Relaxed structures from a DFT study of gaseous CuCl(NH2); name: amidochlorocopper

They can include metastable forms and fragments. An ion may have rearranged or come apart. Learned potentials proposed many of the starting structures.

The neutral form of CuCl(NH2) (1 Cl, 1 Cu, 2 H and 1 N atoms, doublet), relaxed in ωB97X-D3(BJ):
5
pbc="F F F"
Cu 0.238 -0.509 -0.687
Cl 0.803 -1.695 -2.304
N -0.242 0.509 0.693
H -1.036 1.139 0.713
H 0.237 0.555 1.586

The cation of CuCl(NH2) (1 Cl, 1 Cu, 2 H and 1 N atoms, charge +1, singlet), relaxed in ωB97X-D3(BJ):
5
pbc="F F F"
Cu 0.136 0.726 -1.706
Cl -1.38 0.248 0.836
N 0.145 -0.105 0.082
H 0.234 -1.12 0.077
H 0.865 0.251 0.711

The anion of CuCl(NH2) (1 Cl, 1 Cu, 2 H and 1 N atoms, charge -1, singlet), relaxed in ωB97X-D3(BJ):
5
pbc="F F F"
Cu 0.282 -0.442 -0.69
Cl 0.779 -1.775 -2.319
N -0.087 0.77 0.69
H -1.06 1.066 0.706
H 0.086 0.381 1.613
